Relaxed structures: Pm-3m FeNi3(111) on Pnma Ni3B(010)

2 cells of FeNi3(111) on 2 of Ni3B(010), with [10-1] along [100]; the film is strained by +3.7% and +0.8% in the plane and −2.5% along its normal. The learned potential PET-MAD placed the film on the substrate, for up to three pairs of terminations. DFT then relaxed up to 6 Å on each side of the interface, with the rest of the substrate held and the rest of the film rigid, and the same atoms of each slab alone.

The interface (16 B, 12 Fe and 84 Ni atoms), relaxed in r2SCAN+rVV10:
112
Lattice="0 5.1392 0 -8.6554 0 0 0 0 38.4" pbc="T T F"
Ni -5.935 2.408 7.564
Ni -1.607 2.408 7.564
Ni -4.889 4.976 7.561
Ni -0.561 4.976 7.561
B -6.66 0.619 7.709
B -2.333 0.619 7.709
B -8.49 3.189 7.708
B -4.162 3.189 7.708
Ni -8.014 1.612 8.658
Ni -3.686 1.612 8.658
Ni -7.138 4.181 8.658
Ni -2.811 4.181 8.658
Ni -5.839 0.917 9.596
Ni -1.511 0.917 9.596
Ni -4.986 3.49 9.596
Ni -0.658 3.49 9.596
Ni -8.084 0.148 10.779
Ni -3.756 0.148 10.779
B -4.584 1.964 10.809
B -0.256 1.964 10.809
Ni -7.065 2.716 10.778
Ni -2.738 2.716 10.778
B -6.241 4.532 10.813
B -1.913 4.532 10.813
Ni -5.822 0.927 12.022
Ni -1.494 0.927 12.022
Ni -4.997 3.496 12.022
Ni -0.669 3.496 12.022
Ni -7.986 1.643 12.83
Ni -3.658 1.643 12.83
Ni -7.161 4.213 12.83
Ni -2.833 4.213 12.83
B -6.758 0.605 14.061
B -2.43 0.605 14.061
Ni -5.927 2.431 14.061
Ni -1.599 2.431 14.061
B -8.389 3.174 14.061
B -4.061 3.174 14.061
Ni -4.893 5.001 14.061
Ni -0.565 5.001 14.061
Ni -3.687 1.634 15.248
Ni -7.138 4.207 15.25
Ni -8.017 1.639 15.252
Ni -2.812 4.212 15.252
Ni -5.843 0.917 16.163
Ni -1.513 0.913 16.182
Ni -4.988 3.484 16.166
Ni -0.66 3.488 16.165
Ni -8.066 0.164 17.176
Ni -3.75 0.169 17.181
Ni -7.082 2.739 17.18
Ni -2.767 2.732 17.166
B -4.628 1.942 17.402
B -0.283 1.942 17.394
B -6.195 4.516 17.404
B -1.884 4.505 17.408
Ni -5.505 0.638 18.822
Ni -1.154 0.615 18.849
Ni -5.314 3.207 18.826
Ni -0.992 3.19 18.797
Ni -7.659 1.703 19.14
Ni -3.325 1.716 19.14
Ni -7.47 4.29 19.147
Ni -3.136 4.287 19.139
Ni -0.43 4.369 20.95
Ni -6.887 0.482 21.027
Fe -2.552 0.483 21.023
Ni -4.771 1.793 20.992
Ni -0.451 1.798 20.99
Fe -6.861 3.027 21.015
Ni -2.551 3.032 21.027
Ni -4.75 4.385 20.952
Fe -8.382 0.5 22.944
Fe -4.053 3.076 22.936
Ni -4.051 0.5 22.976
Ni -6.21 1.773 23.005
Ni -1.88 1.777 23.008
Ni -8.378 3.074 22.965
Ni -6.205 4.348 22.989
Ni -1.875 4.346 22.99
Fe -5.511 0.491 24.977
Ni -1.185 0.492 24.978
Ni -7.684 1.779 24.969
Ni -3.356 1.782 24.97
Ni -5.513 3.064 24.975
Fe -1.184 3.064 24.976
Ni -7.681 4.35 24.965
Ni -3.352 4.347 24.966
Ni -6.995 0.494 26.968
Fe -2.667 0.494 26.968
Ni -4.831 1.779 26.968
Ni -0.503 1.779 26.968
Fe -6.995 3.064 26.968
Ni -2.667 3.064 26.968
Ni -4.831 4.349 26.968
Ni -0.503 4.349 26.968
Fe -8.437 0.494 28.942
Ni -4.11 0.494 28.942
Ni -6.274 1.779 28.942
Ni -1.946 1.779 28.942
Ni -8.437 3.064 28.942
Fe -4.11 3.064 28.942
Ni -6.274 4.349 28.942
Ni -1.946 4.349 28.942
Fe -5.552 0.494 30.915
Ni -1.224 0.494 30.915
Ni -7.716 1.779 30.915
Ni -3.388 1.779 30.915
Ni -5.552 3.064 30.915
Fe -1.224 3.064 30.915
Ni -7.716 4.349 30.915
Ni -3.388 4.349 30.915

The strained slab of Pm-3m FeNi3(111) alone (12 Fe and 36 Ni atoms), relaxed in r2SCAN+rVV10:
48
Lattice="0 5.1392 0 -8.6554 0 0 0 0 23.04" pbc="T T F"
Fe -2.575 0.492 6.55
Fe -6.902 3.061 6.55
Ni -6.905 0.492 6.567
Ni -4.731 1.791 6.567
Ni -0.403 1.762 6.567
Ni -2.578 3.061 6.567
Ni -4.731 4.332 6.567
Ni -0.403 4.361 6.567
Fe -8.348 0.492 8.487
Ni -4.023 0.492 8.522
Ni -6.189 1.78 8.523
Ni -1.861 1.774 8.523
Ni -8.351 3.061 8.522
Fe -4.021 3.061 8.487
Ni -6.189 4.343 8.523
Ni -1.861 4.349 8.523
Fe -5.481 0.492 10.513
Ni -1.151 0.492 10.511
Ni -7.645 1.776 10.511
Ni -3.317 1.777 10.511
Ni -5.479 3.061 10.511
Fe -1.153 3.061 10.513
Ni -7.645 4.347 10.511
Ni -3.317 4.346 10.511
Ni -6.932 0.492 12.507
Fe -2.604 0.492 12.507
Ni -4.768 1.777 12.507
Ni -0.44 1.777 12.507
Fe -6.932 3.061 12.507
Ni -2.604 3.061 12.507
Ni -4.768 4.346 12.507
Ni -0.44 4.346 12.507
Fe -8.374 0.492 14.48
Ni -4.047 0.492 14.48
Ni -6.21 1.777 14.48
Ni -1.883 1.777 14.48
Ni -8.374 3.061 14.48
Fe -4.047 3.061 14.48
Ni -6.21 4.346 14.48
Ni -1.883 4.346 14.48
Fe -5.489 0.492 16.453
Ni -1.161 0.492 16.453
Ni -7.653 1.777 16.453
Ni -3.325 1.777 16.453
Ni -5.489 3.061 16.453
Fe -1.161 3.061 16.453
Ni -7.653 4.346 16.453
Ni -3.325 4.346 16.453

The interface (16 B, 12 Fe and 84 Ni atoms), relaxed in r2SCAN+rVV10:
112
Lattice="0 5.1392 0 -8.6554 0 0 0 0 38.4" pbc="T T F"
Ni -5.771 0.912 7.582
Ni -1.444 0.912 7.582
Ni -5.048 3.484 7.582
Ni -0.72 3.484 7.582
Ni -7.945 1.646 8.161
Ni -3.617 1.646 8.161
Ni -7.202 4.216 8.163
Ni -2.874 4.216 8.163
B -6.768 0.588 9.415
B -2.44 0.588 9.415
B -8.381 3.156 9.413
B -4.053 3.156 9.413
Ni -5.949 2.427 9.468
Ni -1.621 2.427 9.468
Ni -4.869 4.996 9.468
Ni -0.541 4.996 9.468
Ni -7.995 1.637 10.666
Ni -3.667 1.637 10.666
Ni -7.154 4.207 10.666
Ni -2.826 4.207 10.666
Ni -5.829 0.929 11.468
Ni -1.501 0.929 11.468
Ni -4.991 3.499 11.468
Ni -0.663 3.499 11.468
Ni -8.091 0.138 12.691
Ni -3.763 0.138 12.691
B -4.594 1.965 12.691
B -0.266 1.965 12.691
Ni -7.056 2.708 12.691
Ni -2.729 2.708 12.691
B -6.225 4.535 12.691
B -1.898 4.535 12.691
Ni -5.822 0.927 13.922
Ni -1.494 0.927 13.922
Ni -4.997 3.496 13.922
Ni -0.669 3.496 13.922
Ni -7.988 1.628 14.716
Ni -3.648 1.64 14.707
Ni -7.168 4.209 14.704
Ni -2.827 4.196 14.716
B -6.773 0.584 15.945
B -2.408 0.595 15.914
Ni -5.911 2.393 15.949
B -8.404 3.164 15.919
Ni -4.896 4.962 15.95
Ni -1.587 2.41 16.026
B -4.031 3.151 15.954
Ni -0.569 4.981 16.023
Ni -3.661 1.57 17.133
Ni -7.14 4.144 17.122
Ni -8.02 1.645 17.158
Ni -2.782 4.222 17.161
Ni -5.84 0.852 17.977
Ni -4.959 3.421 17.974
Ni -1.481 0.888 18.195
Ni -0.655 3.455 18.186
Ni -7.923 0.111 19.092
Ni -3.827 0.114 19.095
Ni -6.976 2.701 19.075
Ni -2.862 2.68 19.09
B -4.736 1.888 19.253
B -0.158 1.87 19.334
B -1.972 4.442 19.316
B -6.035 4.466 19.271
Ni -1.072 0.427 20.778
Ni -5.463 0.484 20.841
Ni -5.306 3.038 20.829
Ni -1.032 3.014 20.77
Ni -7.597 1.621 21.052
Fe -3.227 1.579 21.073
Fe -7.491 4.154 21.07
Ni -3.132 4.193 21.054
Ni -4.695 1.672 22.949
Fe -0.385 1.662 22.918
Ni -0.367 4.221 22.911
Fe -4.696 4.255 22.908
Ni -2.488 0.34 22.983
Ni -6.836 0.364 22.977
Ni -6.817 2.905 22.973
Ni -2.497 2.916 22.972
Ni -8.315 0.344 24.933
Ni -3.977 0.35 24.94
Ni -8.307 2.917 24.931
Ni -3.98 2.925 24.937
Ni -6.139 4.198 24.95
Fe -6.137 1.622 24.969
Ni -1.815 1.626 24.959
Fe -1.806 4.192 24.96
Ni -5.459 0.346 26.943
Ni -1.131 0.346 26.943
Ni -7.623 1.63 26.943
Fe -3.295 1.63 26.943
Ni -5.459 2.915 26.943
Ni -1.131 2.915 26.943
Fe -7.623 4.2 26.943
Ni -3.295 4.2 26.943
Ni -6.902 0.346 28.916
Ni -2.574 0.346 28.916
Ni -4.738 1.63 28.916
Fe -0.41 1.63 28.916
Ni -6.902 2.915 28.916
Ni -2.574 2.915 28.916
Fe -4.738 4.2 28.916
Ni -0.41 4.2 28.916
Ni -8.344 0.346 30.889
Ni -4.016 0.346 30.889
Fe -6.18 1.63 30.889
Ni -1.853 1.63 30.889
Ni -8.344 2.915 30.889
Ni -4.016 2.915 30.889
Ni -6.18 4.2 30.889
Fe -1.853 4.2 30.889

The interface (16 B, 12 Fe and 84 Ni atoms), relaxed in r2SCAN+rVV10:
112
Lattice="0 5.1392 0 -8.6554 0 0 0 0 38.4" pbc="T T F"
Ni -7.971 1.649 7.335
Ni -3.643 1.649 7.335
Ni -7.185 4.216 7.335
Ni -2.857 4.216 7.335
Ni -5.891 2.423 8.419
Ni -1.563 2.423 8.419
Ni -4.934 4.995 8.419
Ni -0.606 4.995 8.419
B -6.772 0.611 8.492
B -2.444 0.611 8.492
B -8.383 3.183 8.493
B -4.055 3.183 8.493
Ni -7.996 1.638 9.72
Ni -3.668 1.638 9.72
Ni -7.155 4.205 9.721
Ni -2.827 4.205 9.721
Ni -5.828 0.93 10.486
Ni -1.5 0.93 10.486
Ni -4.996 3.501 10.486
Ni -0.668 3.501 10.486
Ni -8.094 0.144 11.729
Ni -3.766 0.144 11.729
B -4.591 1.967 11.715
B -0.263 1.967 11.715
Ni -7.055 2.713 11.729
Ni -2.727 2.713 11.729
B -6.232 4.537 11.717
B -1.904 4.537 11.717
Ni -5.822 0.927 12.943
Ni -1.494 0.927 12.943
Ni -4.997 3.496 12.943
Ni -0.669 3.496 12.943
Ni -7.986 1.643 13.751
Ni -3.658 1.643 13.751
Ni -7.161 4.213 13.751
Ni -2.833 4.213 13.751
B -6.761 0.599 14.981
B -2.429 0.6 14.977
Ni -5.94 2.437 14.963
Ni -1.602 2.435 14.966
B -8.382 3.167 14.983
B -4.065 3.171 14.975
Ni -4.885 5.007 14.963
Ni -0.558 5.002 14.963
Ni -7.963 1.653 16.234
Ni -3.632 1.658 16.223
Ni -7.193 4.233 16.235
Ni -2.857 4.224 16.223
Ni -5.806 0.925 16.982
Ni -1.474 0.916 16.987
Ni -5.018 3.494 16.975
Ni -0.686 3.49 16.986
B -0.249 1.931 18.156
B -4.592 1.951 18.156
B -6.232 4.518 18.153
B -1.908 4.512 18.164
Ni -3.698 0.151 18.349
Ni -2.797 2.719 18.349
Ni -8.017 0.141 18.432
Ni -7.115 2.718 18.361
Ni -5.777 0.916 19.377
Ni -1.48 0.914 19.381
Ni -5.01 3.5 19.374
Ni -0.715 3.466 19.379
Ni -7.246 3.519 20.957
Ni -2.905 3.57 20.959
Ni -7.325 0.982 21.146
Ni -3.002 0.99 21.167
Fe -5.078 2.224 21.3
Ni -0.776 2.197 21.3
Ni -5.072 4.845 21.285
Fe -0.716 4.828 21.285
Fe -2.29 2.261 23.109
Fe -6.612 4.808 23.095
Ni -4.415 0.948 23.238
Ni -0.085 0.962 23.234
Ni -6.601 2.257 23.153
Ni -4.396 3.536 23.195
Ni -0.066 3.52 23.192
Ni -2.267 4.808 23.15
Ni -5.896 0.954 25.163
Ni -1.567 0.956 25.163
Fe -8.041 2.242 25.189
Ni -3.717 2.241 25.181
Ni -5.888 3.53 25.154
Ni -1.557 3.521 25.155
Ni -8.043 4.805 25.179
Fe -3.71 4.804 25.189
Ni -7.365 0.954 27.168
Ni -3.037 0.954 27.168
Fe -5.201 2.239 27.168
Ni -0.873 2.239 27.168
Ni -7.365 3.524 27.168
Ni -3.037 3.524 27.168
Ni -5.201 4.809 27.168
Fe -0.873 4.809 27.168
Ni -4.48 0.954 29.141
Ni -0.152 0.954 29.141
Ni -6.644 2.239 29.141
Fe -2.316 2.239 29.141
Ni -4.48 3.524 29.141
Ni -0.152 3.524 29.141
Fe -6.644 4.809 29.141
Ni -2.316 4.809 29.141
Ni -5.922 0.954 31.114
Ni -1.595 0.954 31.114
Fe -8.086 2.239 31.114
Ni -3.758 2.239 31.114
Ni -5.922 3.524 31.114
Ni -1.595 3.524 31.114
Ni -8.086 4.809 31.114
Fe -3.758 4.809 31.114
